Relaxed structures: Cmcm SrSn(001) on P21/c NdCuS2(001)

3 cells of SrSn(001) on 2 of NdCuS2(001), with [1-10] along [100]; the film is strained by +3.5% and −2.0% in the plane and −0.4% along its normal. The learned potential PET-MAD placed the film on the substrate, for up to three pairs of terminations. DFT then relaxed up to 6 Å on each side of the interface, with the rest of the substrate held and the rest of the film rigid, and the same atoms of each slab alone.

The interface (28 Cu, 28 Nd, 56 S, 18 Sn and 18 Sr atoms), relaxed in r2SCAN+rVV10:
148
Lattice="6.4957 0 0 0 14.3439 0 0 0 50.4" pbc="T T F"
S 2.603 5.082 6.843
S 2.603 12.254 6.843
Nd 1.931 0.262 8.185
Nd 1.931 7.434 8.185
Cu 0.973 4.679 8.398
Cu 0.973 11.851 8.398
S 5.816 6.425 8.464
S 5.816 13.597 8.464
S 0.255 2.599 8.627
S 0.255 9.771 8.627
Nd 4.302 4.093 8.831
Nd 4.302 11.265 8.831
Cu 5.624 1.136 9.969
Cu 5.624 8.308 9.969
S 3.401 1.67 10.128
S 3.401 8.842 10.128
S 2.242 5.561 10.291
S 2.242 12.733 10.291
Cu 6.484 6.016 10.681
Cu 6.484 13.188 10.681
Nd 1.384 3.182 11.616
Nd 1.384 10.354 11.616
S 5.274 4.408 11.844
S 5.274 11.58 11.844
S 6.37 0.827 12.191
S 6.37 7.999 12.191
Nd 3.775 6.823 12.341
Nd 3.775 13.995 12.341
Cu 5.134 2.463 13.32
Cu 5.134 9.635 13.32
S 2.91 1.969 13.709
S 1.79 5.203 13.724
S 2.91 9.141 13.709
S 1.79 12.375 13.724
Cu 6.061 4.709 14.113
Cu 6.061 11.881 14.113
Nd 0.92 0.37 15.053
Nd 0.92 7.542 15.053
S 4.816 6.346 15.229
S 4.816 13.518 15.229
S 5.91 2.76 15.584
S 5.91 9.932 15.584
Nd 3.309 3.956 15.76
Nd 3.309 11.128 15.76
Cu 4.664 1.123 16.7
Cu 4.664 8.295 16.7
S 2.44 1.617 17.089
S 1.32 5.555 17.104
S 2.44 8.789 17.089
S 1.32 12.727 17.104
Cu 5.591 6.049 17.493
Cu 5.591 13.221 17.493
Nd 0.45 3.216 18.433
Nd 0.45 10.388 18.433
S 4.346 4.412 18.609
S 4.346 11.584 18.609
S 5.44 0.826 18.965
S 5.44 7.998 18.965
Nd 2.839 6.802 19.141
Nd 2.839 13.974 19.141
Cu 4.194 2.463 20.081
Cu 4.194 9.635 20.081
S 1.97 1.969 20.47
S 0.85 5.203 20.485
S 1.97 9.141 20.47
S 0.85 12.375 20.485
Cu 5.121 4.709 20.874
Cu 5.121 11.881 20.874
Nd 6.476 0.37 21.814
Nd 6.476 7.542 21.814
S 3.876 6.346 21.99
S 3.876 13.518 21.99
S 4.97 2.76 22.345
S 4.97 9.932 22.345
Nd 2.369 3.956 22.521
Nd 2.369 11.128 22.521
Cu 3.724 1.123 23.461
Cu 3.724 8.295 23.461
S 1.5 1.617 23.85
S 0.38 5.555 23.865
S 1.5 8.789 23.85
S 0.38 12.727 23.865
Cu 4.651 6.049 24.254
Cu 4.651 13.221 24.254
Nd 6.022 3.204 25.245
Nd 6.023 10.447 25.237
S 3.436 4.408 25.326
S 3.429 11.606 25.436
S 4.534 0.784 25.741
S 4.533 8.04 25.668
Nd 1.951 6.787 25.865
Nd 1.887 13.97 25.884
Cu 3.295 9.621 26.871
Cu 3.373 2.268 27.029
S 1.044 9.146 27.223
S 1.096 1.885 27.274
S 6.449 5.263 27.309
S 6.453 12.467 27.422
Cu 4.227 4.742 27.555
Cu 4.189 11.905 27.719
Nd 5.477 7.639 28.408
S 2.979 6.425 28.565
Nd 5.596 0.489 28.94
S 4.293 2.941 29.045
Nd 1.714 3.928 29.079
S 3.985 9.916 29.058
Nd 1.268 10.912 29.328
S 3.126 13.235 29.278
Cu 1.75 6.721 30.561
S 0.936 1.826 30.732
S 0.366 8.464 30.845
Sn 4.999 12.335 31.071
Cu 3.107 2.438 31.295
Sr 3.989 9.082 31.895
Sr 5.724 3.788 32.057
Sr 1.512 13.736 32.114
Sn 2.414 4.913 32.23
Sn 4.463 0.561 32.446
Sr 0.837 7.491 33.837
Sn 1.804 10.906 34.138
Sn 4.148 6.219 34.197
Sn 6.269 1.343 34.512
Sr 2.853 2.637 34.501
Sr 4.918 12.306 34.486
Sn 2.519 5.462 36.53
Sr 3.6 8.845 36.501
Sn 0.275 10.131 36.54
Sr 5.849 4.109 36.562
Sr 1.492 13.527 36.568
Sn 4.583 0.59 36.705
Sn 6.302 1.407 38.868
Sr 2.91 2.717 38.87
Sn 4.136 6.188 38.868
Sr 0.745 7.498 38.87
Sn 1.971 10.969 38.868
Sr 5.075 12.28 38.87
Sn 4.67 0.642 41.16
Sr 5.87 4.067 41.211
Sn 2.504 5.423 41.16
Sr 3.705 8.849 41.211
Sn 0.339 10.204 41.16
Sr 1.54 13.63 41.211
Sn 6.214 1.341 43.481
Sr 2.959 2.759 43.5
Sn 4.048 6.123 43.481
Sr 0.794 7.54 43.5
Sn 1.883 10.904 43.481
Sr 5.125 12.321 43.5

The strained slab of Cmcm SrSn(001) alone (18 Sn and 18 Sr atoms), relaxed in r2SCAN+rVV10:
36
Lattice="6.4957 0 0 0 14.3439 0 0 0 25.6" pbc="T T F"
Sn 4.747 0.674 7.04
Sr 5.831 4.038 6.959
Sn 2.582 5.456 7.04
Sr 3.666 8.819 6.959
Sn 0.417 10.237 7.04
Sr 1.501 13.6 6.959
Sr 2.913 2.733 9.29
Sr 0.748 7.514 9.29
Sr 5.078 12.295 9.29
Sn 6.273 1.367 9.366
Sn 4.108 6.148 9.366
Sn 1.943 10.93 9.366
Sr 5.851 4.048 11.639
Sr 3.685 8.83 11.639
Sr 1.52 13.611 11.639
Sn 4.655 0.625 11.656
Sn 2.49 5.407 11.656
Sn 0.324 10.188 11.656
Sn 6.33 1.411 13.928
Sr 2.939 2.721 13.93
Sn 4.165 6.192 13.928
Sr 0.773 7.503 13.93
Sn 1.999 10.973 13.928
Sr 5.104 12.284 13.93
Sn 4.698 0.646 16.22
Sn 2.533 5.427 16.22
Sn 0.367 10.209 16.22
Sr 5.898 4.072 16.271
Sr 3.733 8.853 16.271
Sr 1.568 13.634 16.271
Sn 6.242 1.345 18.541
Sn 4.077 6.127 18.541
Sn 1.912 10.908 18.541
Sr 2.988 2.763 18.56
Sr 0.823 7.544 18.56
Sr 5.153 12.325 18.56
